Relaxed structures: BiTeCl on PtSe2

In the stack, the two sheets are strained by up to about 3% to share a cell.

The stack (Bi3Cl3Pt4Se8Te3), relaxed in r2SCAN+rVV10:
21
Lattice="7.3678 0 0 -3.6839 6.3807 0 0 0 23.4086" pbc="T T F"
Se 0.003 2.127 6.996
Se 3.684 2.127 6.998
Se -1.843 5.316 6.997
Se 1.839 5.319 6.997
Pt -0.001 0 8.324
Pt 3.682 0 8.328
Pt -1.839 3.188 8.326
Pt 1.842 3.192 8.326
Se 3.694 4.251 9.648
Se 1.837 1.069 9.654
Se 5.521 1.059 9.657
Se 0.001 4.256 9.662
Cl 2.776 0.16 13.023
Cl -0.912 2.303 13.018
Cl 2.75 4.428 13.031
Bi 0.31 0.171 14.645
Bi 3.994 2.296 14.645
Bi 0.31 4.424 14.637
Te 5.223 0.172 16.405
Te 1.539 2.295 16.406
Te -2.149 4.424 16.406
